Relaxed structures from a DFT study of these cases:
- the Ti-C pair (Ti on Al's site and interstitial C) in CuAl2 (I4/mcm); θ phase structure, 96-site supercell
- Ti on Al's site in CuAl2 (I4/mcm); θ phase structure, 96-site supercell
- interstitial C in CuAl2 (I4/mcm); θ phase structure, 96-site supercell

They can include metastable forms, forms that only their symmetry keeps from distorting, and reference structures, such as a clean host or a free molecule. Many lattices were held, and may come from another functional. Learned potentials proposed many of the starting structures, and made any amorphous part.

A supercell with Ti in place of Al (63 Al, 32 Cu and 1 Ti atoms), relaxed in r2SCAN:
96
Lattice="0 -11.9845 0 11.9845 0 0 -5.9923 -5.9923 9.5887" pbc="T T T"
Al 3.946 -11.035 0
Al 9.942 -11.038 0
Al 0.946 -9.95 0
Al 6.942 -9.942 0
Al 5.039 -8.039 0
Al 11.033 -8.025 0
Al 7.913 -7.068 0
Al 2.071 -6.964 0
Ti 9.814 -5.166 0
Al 3.943 -5.038 0
Al 0.905 -3.998 0
Al 6.955 -3.947 0
Al 5.03 -2.05 0
Al 10.982 -2.091 0
Al 2.036 -0.96 0
Al 8.016 -0.925 0
Cu -0.009 -12.01 1.199
Cu 5.977 -11.979 1.194
Cu 3.002 -9.004 1.194
Cu 8.993 -9.007 1.203
Cu 0.041 -6.029 1.213
Cu 5.974 -5.988 1.203
Cu 2.971 -3.005 1.199
Cu 8.952 -2.955 1.213
Al 3.953 -12.942 2.401
Al 9.931 -12.921 2.415
Al 2.038 -11.028 2.401
Al 8.028 -11.023 2.403
Al -0.948 -9.949 2.396
Al 5.039 -9.941 2.386
Al 6.917 -8.063 2.414
Al 0.973 -8.039 2.41
Al 3.958 -6.952 2.403
Al 9.958 -6.917 2.388
Al 2.06 -5.049 2.415
Al 8.063 -5.022 2.388
Al -0.987 -3.984 2.366
Al 5.031 -3.944 2.396
Al 0.923 -2.073 2.417
Al 6.942 -2.023 2.41
Cu 0.015 -11.984 3.605
Cu 6.001 -11.979 3.584
Cu 3.002 -8.98 3.584
Cu 9.006 -8.963 3.586
Cu 0.017 -5.993 3.613
Cu 6.018 -5.975 3.586
Cu 2.996 -2.981 3.605
Cu 8.988 -2.979 3.613
Al -0.946 -14.023 4.798
Al 5.056 -14.022 4.79
Al 2.056 -12.925 4.803
Al 8.055 -12.918 4.794
Al -2.025 -11.014 4.794
Al 3.975 -11.006 4.778
Al 0.958 -9.925 4.79
Al 6.95 -9.934 4.791
Al -0.937 -8.03 4.799
Al 5.047 -8.031 4.791
Al 2.062 -6.926 4.794
Al 8.048 -6.933 4.785
Al -2.017 -5.014 4.811
Al 3.967 -5.022 4.794
Al 0.958 -3.942 4.798
Al 6.95 -3.933 4.799
Cu -2.991 -14.972 6.004
Cu 3.014 -14.955 6.003
Cu 0.025 -11.967 6.003
Cu 6.009 -11.985 5.976
Cu -2.996 -8.974 5.984
Cu 2.996 -8.971 5.976
Cu 0.009 -5.987 6.004
Cu 6.007 -5.992 5.984
Al -0.953 -15.934 7.202
Al 5.045 -15.942 7.193
Al 0.925 -14.056 7.174
Al 6.965 -14.031 7.179
Al -2.034 -12.944 7.186
Al 3.966 -12.909 7.2
Al -3.932 -11.042 7.173
Al 2.071 -11.015 7.2
Al 5.005 -9.976 7.223
Al -0.961 -9.936 7.193
Al 6.915 -8.066 7.172
Al 0.95 -8.016 7.179
Al -2.04 -6.95 7.188
Al 3.939 -6.928 7.173
Al -3.954 -5.036 7.188
Al 2.036 -5.03 7.186
Cu -2.99 -14.996 8.395
Cu 3 -14.999 8.386
Cu -0.018 -11.98 8.386
Cu 6.034 -12.021 8.376
Cu -3.021 -8.997 8.39
Cu 2.96 -8.947 8.376
Cu -0.016 -5.987 8.395
Cu 5.984 -6.017 8.39

A supercell with Ti in place of Cu (64 Al, 31 Cu and 1 Ti atoms), relaxed in r2SCAN:
96
Lattice="0 -11.9845 0 11.9845 0 0 -5.9923 -5.9923 9.5887" pbc="T T T"
Cu 0.042 -11.942 1.199
Cu 5.95 -11.942 1.199
Cu 2.996 -8.988 1.199
Cu 8.988 -8.988 1.199
Cu 0.042 -6.035 1.199
Cu 5.95 -6.035 1.199
Cu 2.996 -2.996 1.199
Ti 8.988 -2.996 1.199
Al 3.956 -12.946 2.407
Al 9.993 -12.859 2.44
Al 2.063 -11.018 2.4
Al 8.01 -11.006 2.414
Al -0.962 -9.948 2.407
Al 5.026 -9.921 2.4
Al 0.967 -8.056 2.4
Al 6.954 -8.028 2.407
Al 3.929 -6.959 2.4
Al 9.966 -6.971 2.414
Al 7.983 -5.118 2.44
Al 2.036 -5.031 2.407
Al -0.874 -4.001 2.44
Al 5.013 -3.974 2.414
Al 0.979 -2.018 2.414
Al 6.866 -1.991 2.44
Cu 0.03 -11.987 3.603
Cu 5.995 -11.954 3.603
Cu 2.996 -8.988 3.596
Cu 8.988 -8.988 3.608
Cu -0.002 -6.022 3.603
Cu 5.962 -5.99 3.603
Cu 2.996 -2.996 3.608
Cu 8.988 -2.996 3.635
Al -0.955 -14.024 4.818
Al 5.056 -14.024 4.796
Al 2.065 -12.919 4.813
Al 8.032 -12.94 4.818
Al -2.04 -11.048 4.796
Al 3.956 -11.031 4.777
Al 0.954 -9.949 4.777
Al 6.927 -9.919 4.813
Al -0.935 -8.057 4.813
Al 5.038 -8.028 4.777
Al 2.036 -6.946 4.777
Al 8.032 -6.929 4.796
Al 3.927 -5.057 4.813
Al -2.04 -5.037 4.818
Al 0.937 -3.953 4.796
Al 6.947 -3.952 4.818
Cu -2.996 -14.981 6.013
Cu 2.996 -14.981 5.993
Cu 0.004 -11.988 5.993
Cu 5.996 -11.981 5.993
Cu -2.996 -8.988 5.993
Cu 2.996 -8.988 5.972
Cu -0.004 -5.996 5.993
Cu 5.989 -5.989 5.993
Al -0.954 -15.941 7.209
Al 5.057 -15.912 7.173
Al 0.935 -14.05 7.173
Al 6.946 -14.02 7.209
Al -2.036 -12.939 7.209
Al 3.953 -12.921 7.19
Al -3.927 -11.05 7.173
Al 2.04 -11.029 7.168
Al -0.937 -9.945 7.19
Al 5.037 -9.945 7.168
Al 0.955 -8.032 7.168
Al 6.929 -8.032 7.19
Al -2.065 -6.927 7.173
Al 3.952 -6.947 7.168
Al 2.04 -5.056 7.19
Al -3.956 -5.038 7.209
Cu -2.996 -14.981 8.39
Cu 2.996 -14.981 8.378
Cu 0.002 -12.015 8.383
Cu 6.022 -11.982 8.383
Cu -2.996 -8.988 8.378
Cu 2.996 -8.988 8.351
Cu -0.03 -5.995 8.383
Cu 5.99 -5.962 8.383
Al 4.001 -11.111 9.546
Al 0.874 -9.993 9.546
Al 5.118 -7.983 9.546
Al 1.991 -6.866 9.546
Al -2.063 -17.01 9.586
Al 3.974 -16.998 9.572
Al -5.026 -15.913 9.586
Al 0.962 -15.941 9.579
Al -0.967 -14.048 9.586
Al 5.031 -14.021 9.579
Al -3.929 -12.951 9.586
Al 2.018 -12.964 9.572
Al -2.036 -11.023 9.579
Al -5.013 -9.966 9.572
Al -0.979 -8.01 9.572
Al -3.956 -6.954 9.579

A supercell with Ti in place of Al and interstitial C (63 Al, 1 C, 32 Cu and 1 Ti atoms), relaxed in r2SCAN:
97
Lattice="0 -11.9845 0 11.9845 0 0 -5.9923 -5.9923 9.5887" pbc="T T T"
Al 9.945 -11.053 0.011
Al 0.985 -9.988 0.005
Al 11.09 -8.08 0.035
Al 2.091 -6.978 0.016
Al 3.928 -5.035 0.011
Al 0.921 -3.987 0.003
Al 6.901 -3.891 0.035
Al 10.993 -2.075 0.003
Al 4.993 -2.011 0.005
Al 2.038 -0.958 0
Al 8.002 -0.905 0.016
Al 7.889 -7.092 0.098
Ti 9.944 -5.036 0.055
Cu -0.014 -12.018 1.197
Cu 5.965 -11.973 1.198
Cu 3.008 -9.016 1.198
Cu 9.001 -8.999 1.204
Cu 0.06 -6.042 1.223
Cu 5.981 -5.98 1.204
Cu 2.963 -3.01 1.197
Cu 8.938 -2.936 1.223
Al 3.942 -12.948 2.398
Al 9.914 -12.904 2.411
Al 2.032 -11.039 2.398
Al 8.02 -11.007 2.399
Al -0.954 -9.957 2.397
Al 5.035 -9.946 2.388
Al 0.978 -8.054 2.413
Al 3.974 -6.961 2.399
Al 9.964 -6.925 2.393
Al 2.076 -5.066 2.411
Al 8.056 -5.017 2.393
Al 5.023 -3.95 2.397
Al -0.94 -3.936 2.437
Al 0.952 -2.044 2.413
Al 6.926 -2.018 2.413
Al 6.914 -8.067 2.459
Cu -0.004 -11.982 3.593
Cu 5.992 -11.974 3.586
Cu 3.007 -8.988 3.586
Cu 9.005 -8.968 3.595
Cu 0.023 -5.998 3.612
Cu 6.013 -5.975 3.595
Cu 2.999 -3 3.593
Cu 8.983 -2.973 3.612
Al 5.072 -14.052 4.735
Al 0.928 -9.909 4.735
Al -0.957 -14.024 4.787
Al 2.04 -12.941 4.776
Al 8.039 -12.92 4.798
Al -2.038 -11.023 4.795
Al 3.956 -11.025 4.783
Al 6.95 -9.934 4.796
Al -0.951 -8.019 4.806
Al 5.046 -8.03 4.796
Al 2.061 -6.941 4.798
Al 8.052 -6.928 4.785
Al -2.02 -5.016 4.815
Al 3.957 -5.034 4.795
Al 0.956 -3.953 4.787
Al 6.962 -3.948 4.806
Cu -2.998 -14.974 6.002
Cu 3.002 -14.973 5.988
Cu 0.008 -11.979 5.988
Cu 5.999 -11.974 5.982
Cu -2.989 -8.973 5.986
Cu 3.007 -8.981 5.982
Cu 0.006 -5.994 6.002
Cu 6.008 -5.986 5.986
Al 4.075 -13.021 7.119
Al 1.96 -10.906 7.119
Al -0.975 -15.956 7.189
Al 5.044 -15.939 7.192
Al 0.909 -14.071 7.152
Al 6.965 -14.036 7.191
Al -2.047 -12.948 7.175
Al -3.92 -11.026 7.166
Al -0.959 -9.936 7.192
Al 5.079 -9.901 7.207
Al 0.944 -8.015 7.191
Al 6.96 -8.021 7.168
Al -2.048 -6.94 7.189
Al 3.954 -6.916 7.166
Al -3.944 -5.044 7.189
Al 2.032 -5.043 7.175
Cu -2.987 -14.997 8.392
Cu 3.001 -15.04 8.388
C 2.919 -12.061 8.367
Cu -0.059 -11.979 8.388
Cu 6.096 -12.016 8.384
Cu -3.012 -8.992 8.389
Cu 2.965 -8.885 8.384
Cu -0.016 -5.983 8.392
Cu 5.988 -6.008 8.389
Al -2.056 -17.036 9.583
Al 0.948 -15.936 9.583
Al -0.956 -14.033 9.583

A supercell with Ti in place of Al and interstitial C (63 Al, 1 C, 32 Cu and 1 Ti atoms), relaxed in r2SCAN:
97
Lattice="0 -11.9845 0 11.9845 0 0 -5.9923 -5.9923 9.5887" pbc="T T T"
Al 3.949 -11.032 0.014
Al 9.922 -11.03 0.014
Al 0.932 -9.942 0.015
Al 6.94 -9.947 0.003
Al 5.034 -8.04 0.003
Al 2.07 -6.963 0.001
Al 8 -6.981 0.019
Al 3.951 -5.058 0.014
Al 5.038 -2.065 0.015
Al 2.023 -0.973 0.017
Al 8.018 -0.926 0.001
Cu -0.017 -11.998 1.208
Cu 5.974 -11.996 1.193
Cu 2.985 -9.007 1.193
Cu 8.977 -9.005 1.208
Cu 0.026 -6.017 1.195
Cu 5.976 -6.004 1.208
Cu 2.982 -3.013 1.208
Cu 8.964 -2.97 1.195
Al 9.998 -6.974 2.272
Al 8.007 -4.983 2.272
Al -0.926 -3.922 2.301
Al 3.953 -12.949 2.394
Al 9.937 -12.922 2.406
Al 2.032 -11.028 2.394
Al 8.024 -11.041 2.388
Al 5.008 -9.972 2.379
Al -0.96 -9.943 2.404
Al 6.878 -8.103 2.362
Al 0.961 -8.032 2.403
Al 3.94 -6.956 2.388
Al 2.059 -5.044 2.406
Al 5.037 -3.956 2.404
Al 0.957 -2.039 2.422
Al 6.948 -2.035 2.403
Cu 0.013 -11.982 3.607
Cu 6.003 -11.986 3.576
Cu 2.995 -8.977 3.576
Cu 8.999 -9.013 3.6
Cu 0.04 -5.993 3.604
Cu 5.968 -5.981 3.6
C 8.962 -6.019 3.647
Cu 2.999 -2.983 3.607
Cu 8.988 -2.957 3.604
Al -0.946 -14.024 4.793
Al 5.021 -13.988 4.795
Al 2.063 -12.918 4.801
Al 8.054 -12.919 4.789
Al -2.014 -11.037 4.817
Al 3.969 -11.012 4.757
Al 0.993 -9.96 4.795
Al 6.953 -9.943 4.792
Al -0.889 -8.086 4.84
Al 5.038 -8.027 4.792
Al 2.062 -6.927 4.789
Al 3.943 -5.01 4.817
Al 0.957 -3.942 4.793
Al 6.894 -3.885 4.84
Al 7.927 -7.053 4.925
Al -1.945 -4.941 4.874
Cu -2.998 -14.99 6.008
Cu 3.004 -14.942 6.006
Cu 0.039 -11.976 6.006
Cu 6.021 -11.98 5.963
Cu -2.975 -8.99 6.004
Cu 3.001 -8.96 5.963
Cu -0.009 -5.994 6.008
Cu 5.991 -5.971 6.004
Al 5.04 -9.941 7.138
Al -0.934 -15.915 7.249
Al 5.026 -15.935 7.212
Al 0.941 -14.039 7.188
Al 6.972 -14.035 7.172
Al -2.018 -12.96 7.186
Al 3.973 -12.9 7.184
Al -3.899 -11.058 7.167
Al 2.081 -11.008 7.184
Al -0.954 -9.955 7.212
Al 6.923 -8.058 7.245
Al 0.946 -8.009 7.172
Al -2.054 -6.957 7.233
Al 3.923 -6.895 7.167
Al -3.961 -5.05 7.233
Al 2.02 -5.015 7.186
Cu 6.072 -12.019 8.345
Cu 2.962 -8.908 8.345
Cu -2.998 -14.998 8.403
Cu 2.985 -14.981 8.388
Cu -0.001 -11.995 8.388
Cu -3.012 -9.019 8.414
Cu -0.017 -5.994 8.403
Cu 5.962 -6.009 8.414
Ti 3.931 -11.049 9.442
Al 5.043 -14.018 9.533
Al 0.963 -9.938 9.533
Al -5.074 -9.989 9.572
Al 4.992 -8.07 9.572

A supercell with Ti in place of Al and interstitial C (63 Al, 1 C, 32 Cu and 1 Ti atoms), relaxed in r2SCAN:
97
Lattice="0 -11.9845 0 11.9845 0 0 -5.9923 -5.9923 9.5887" pbc="T T T"
Al 3.937 -11.044 0.017
Al 0.939 -9.96 0.004
Al 5.021 -2.057 0.004
Cu -0.021 -12.023 1.193
Cu 5.965 -11.979 1.196
Cu 3.002 -9.016 1.196
Cu 8.987 -8.991 1.195
Cu 0.071 -6.035 1.212
Cu 5.99 -5.993 1.195
Cu 2.957 -3.018 1.193
Cu 8.946 -2.925 1.212
Al -1.094 -4.09 2.278
Al 3.95 -12.939 2.406
Al 9.86 -12.843 2.369
Al 2.042 -11.03 2.406
Al 7.985 -10.974 2.391
Al -0.955 -9.932 2.381
Al 5.039 -9.942 2.382
Al 0.983 -8.055 2.401
Al 6.919 -8.062 2.393
Al 4.007 -6.996 2.391
Al 9.967 -6.92 2.384
Al 2.137 -5.12 2.369
Al 8.06 -5.013 2.384
Al 5.049 -3.952 2.381
Al 1.016 -1.98 2.377
Al 6.926 -2.013 2.401
Cu 6.004 -11.976 3.587
Cu 0.016 -11.933 3.603
Cu 3.005 -8.977 3.587
Cu 9.004 -8.955 3.579
Cu 0.024 -6.034 3.618
Cu 6.025 -5.977 3.579
C -0.086 -3.082 3.595
Cu 3.048 -2.981 3.603
Cu 8.946 -2.972 3.618
Al 5.071 -14.008 4.801
Al 2.126 -12.855 4.84
Al 8.055 -12.918 4.8
Al -2.02 -11.006 4.785
Al 4.012 -10.969 4.785
Al 0.972 -9.91 4.801
Al 6.945 -9.927 4.792
Al -0.944 -8.04 4.811
Al 5.054 -8.036 4.792
Al 7.999 -6.982 4.79
Al 2.063 -6.925 4.8
Al 3.975 -5.017 4.785
Al 6.94 -3.94 4.811
Al -1.029 -13.924 4.884
Al -2.09 -5.086 4.876
Al 1.057 -4.025 4.884
Cu -2.987 -14.983 6.014
Cu 3.006 -14.944 6.004
Cu 0.037 -11.975 6.004
Cu 6.017 -11.982 5.978
Cu -2.996 -8.988 5.979
Cu 2.999 -8.964 5.978
Cu -0.003 -5.983 6.014
Cu 5.993 -5.992 5.979
Al -0.96 -15.94 7.229
Al 5.039 -15.936 7.188
Al 0.932 -14.048 7.202
Al 6.962 -14.041 7.177
Al -2.06 -12.927 7.238
Al 3.97 -12.907 7.213
Al -3.941 -11.039 7.155
Al 2.073 -11.011 7.213
Al 5.003 -9.978 7.22
Al -0.955 -9.942 7.188
Al 6.921 -8.059 7.171
Al 0.94 -8.019 7.177
Al -2.047 -6.961 7.194
Al 3.942 -6.937 7.155
Al 2.053 -5.056 7.238
Al -3.965 -5.043 7.194
Cu -3.002 -15.009 8.404
Cu 3 -14.999 8.388
Cu -0.018 -11.98 8.388
Cu 6.041 -12.032 8.369
Cu -3.019 -9.008 8.379
Cu 2.949 -8.939 8.369
Cu -0.028 -5.998 8.404
Cu 5.973 -6.015 8.379
Al -3.948 -6.945 9.544
Al 3.948 -17.019 9.583
Al 0.952 -15.939 9.585
Al -0.958 -14.029 9.585
Al 5.042 -14.016 9.586
Al -3.919 -12.969 9.585
Al 1.96 -13.021 9.58
Ti 3.857 -11.123 9.583
Al -2.039 -11.033 9.583
Al -5.089 -9.995 9.556
Al 0.965 -9.939 9.586
Al 4.986 -8.085 9.556
Al 2.012 -6.915 9.585

A supercell with Ti in place of Al and interstitial C (63 Al, 1 C, 32 Cu and 1 Ti atoms), relaxed in r2SCAN:
97
Lattice="0 -11.9845 0 11.9845 0 0 -5.9923 -5.9923 9.5887" pbc="T T T"
Al 9.963 -11.079 0.022
Al 6.959 -9.945 0.007
Al 11.119 -8.103 0.037
Al 5.036 -8.022 0.007
Al 3.901 -5.018 0.022
Al 6.877 -3.862 0.037
Al 7.752 -7.228 0.302
Cu 0.007 -12.013 1.192
Cu 5.987 -11.967 1.189
Cu 9.016 -9.059 1.242
Cu 3.014 -8.993 1.189
Cu 0.001 -6.027 1.187
Cu 5.922 -5.965 1.242
Cu 2.968 -2.989 1.192
Cu 8.954 -2.996 1.187
Al -1.016 -4.012 2.323
Al 3.946 -12.941 2.391
Al 9.926 -12.947 2.391
Al 2.04 -11.034 2.391
Al 8.033 -11.047 2.432
Al -0.943 -9.961 2.415
Al 5.005 -9.975 2.385
Al 0.973 -8.035 2.397
Al 3.934 -6.948 2.432
Al 9.947 -6.949 2.392
Al 2.034 -5.054 2.391
Al 8.032 -5.034 2.392
Al 5.02 -3.939 2.415
Al 0.902 -2.094 2.386
Al 6.946 -2.024 2.397
Al 6.848 -8.133 2.602
Cu -0.006 -11.999 3.575
Cu 5.984 -11.99 3.585
Cu 2.991 -8.996 3.585
Cu 8.998 -8.98 3.619
Cu 0.008 -5.996 3.587
Cu 6.001 -5.983 3.619
Cu 2.981 -3.002 3.575
Cu 8.984 -2.988 3.587
Al 5.069 -14.066 4.722
Al 2.037 -12.944 4.734
Al 0.915 -9.912 4.722
Al -0.946 -14.025 4.768
Al 8.05 -12.93 4.775
Al -2.042 -11.021 4.795
Al 3.943 -11.038 4.773
Al 6.946 -9.954 4.821
Al -0.953 -8.012 4.801
Al 5.026 -8.035 4.821
Al 2.05 -6.931 4.775
Al 8.062 -6.918 4.812
Al -2.01 -5.006 4.791
Al 3.96 -5.038 4.795
Al 0.956 -3.942 4.768
Al 6.968 -3.95 4.801
Cu -2.965 -14.973 5.986
Cu 3.027 -14.995 5.972
Cu -0.015 -11.954 5.972
Cu 6.002 -11.986 5.974
Cu -3 -8.971 6.005
Cu 2.995 -8.978 5.974
Cu 0.008 -5.961 5.986
Cu 6.01 -5.996 6.005
Al 4.077 -13.036 7.109
Al 1.945 -10.903 7.109
Al 5.081 -15.929 7.185
Al -0.847 -15.828 7.164
Al 7.002 -14.025 7.18
Al 1.126 -13.854 7.207
Al -2.027 -12.931 7.167
Al -3.936 -11.037 7.194
Al -0.948 -9.899 7.185
Al 0.956 -7.979 7.18
Al 6.94 -8.041 7.205
Al -2.033 -6.925 7.186
Al 3.944 -6.932 7.194
Al -3.929 -5.029 7.186
Al 2.05 -5.023 7.167
Al 5.036 -9.945 7.252
C 2.51 -12.471 8.253
Cu 3.062 -15.052 8.414
Cu -2.943 -14.977 8.374
Cu 6.014 -12.018 8.377
Cu -0.071 -11.919 8.414
Cu -3.003 -8.979 8.391
Cu 2.962 -8.967 8.377
Cu 6.002 -5.999 8.391
Cu 0.004 -5.939 8.374
Ti 3.678 -11.302 9.505
Al -2.028 -17.009 9.55
Al -4.976 -15.975 9.578
Al -3.932 -12.954 9.582
Al -5.07 -9.98 9.578
Al 5.001 -8.066 9.578
Al -0.994 -7.972 9.578
Al -3.939 -6.935 9.582
Al 2.027 -6.928 9.582

A supercell with Ti in place of Al and interstitial C (63 Al, 1 C, 32 Cu and 1 Ti atoms), relaxed in r2SCAN:
97
Lattice="0 -11.9845 0 11.9845 0 0 -5.9923 -5.9923 9.5887" pbc="T T T"
Al 3.97 -11.036 0
Al 9.975 -10.982 0
Al 6.931 -9.971 0
Al 0.991 -9.942 0
Al 11.054 -8.076 0
Al 5.013 -8.048 0
Al 7.701 -7.28 0
Al 2.092 -6.964 0
Ti 9.658 -5.377 0
Al 3.943 -5.023 0
Al 0.82 -3.984 0
Al 6.927 -3.921 0
C 10.711 -3.662 0
Al 5 -2.038 0
Al 10.878 -1.698 0
Al 2.05 -0.926 0
Al 8.046 -0.892 0
Cu 0.035 -11.951 1.227
Cu 5.996 -11.997 1.198
Cu 3.023 -9.006 1.201
Cu 8.989 -9.002 1.212
Cu 0.054 -6.1 1.212
Cu 5.969 -5.984 1.203
Cu 2.93 -2.994 1.19
Cu 8.975 -2.959 1.201
Al -0.969 -4.005 2.311
Al 3.946 -12.943 2.401
Al 2.06 -11.022 2.421
Al 8.028 -11.028 2.421
Al 5.035 -9.972 2.399
Al -0.949 -9.937 2.422
Al 0.994 -8.064 2.426
Al 3.942 -6.945 2.409
Al 9.966 -6.94 2.42
Al 2.021 -5.034 2.392
Al 8.06 -5.031 2.405
Al 5.027 -3.926 2.386
Al 6.968 -2.031 2.405
Al 9.935 -12.894 2.469
Al 6.895 -8.091 2.48
Al 0.909 -2.061 2.463
Cu 0.021 -11.969 3.63
Cu 5.996 -11.997 3.595
Cu 3.013 -8.989 3.602
Cu 9.004 -8.971 3.599
Cu 0.021 -6.005 3.607
Cu 6.017 -5.97 3.574
Cu 2.991 -2.987 3.592
Cu 9.02 -2.992 3.598
Al -0.934 -14.023 4.806
Al 5.053 -14.035 4.777
Al 2.075 -12.911 4.804
Al 8.06 -12.93 4.792
Al -2.029 -11.014 4.815
Al 3.984 -11.011 4.801
Al 6.959 -9.955 4.793
Al 0.968 -9.916 4.804
Al -0.94 -8.043 4.812
Al 5.058 -8.03 4.782
Al 2.068 -6.937 4.797
Al 8.067 -6.918 4.785
Al -2.008 -5.019 4.788
Al 3.963 -5.021 4.774
Al 0.967 -3.963 4.795
Al 6.961 -3.924 4.784
Cu -2.979 -14.981 5.986
Cu 3.012 -14.963 5.99
Cu 0.025 -11.963 6.015
Cu 6.013 -11.997 5.982
Cu -3.001 -8.98 5.997
Cu 3.028 -8.984 5.99
Cu 0.003 -6.004 5.993
Cu 6.013 -5.977 5.959
Al 0.902 -14.083 7.108
Al 6.901 -8.053 7.126
Al 3.943 -6.902 7.12
Al -0.957 -15.965 7.189
Al 5.043 -15.929 7.167
Al 6.986 -14.057 7.162
Al -2.05 -12.937 7.179
Al 3.974 -12.932 7.169
Al -3.972 -11.026 7.197
Al 2.067 -11.024 7.184
Al -0.965 -9.918 7.203
Al 0.976 -8.024 7.184
Al -2.046 -6.95 7.187
Al -3.932 -5.03 7.168
Al 2.036 -5.036 7.168
Al 5.023 -9.997 7.277
Cu -2.969 -14.999 8.387
Cu 2.997 -14.994 8.377
Cu 6.046 -12.093 8.377
Cu -0.024 -11.976 8.386
Cu -3.062 -8.987 8.399
Cu 2.983 -8.951 8.388
Cu 0.004 -6.005 8.39
Cu 6.027 -5.959 8.362
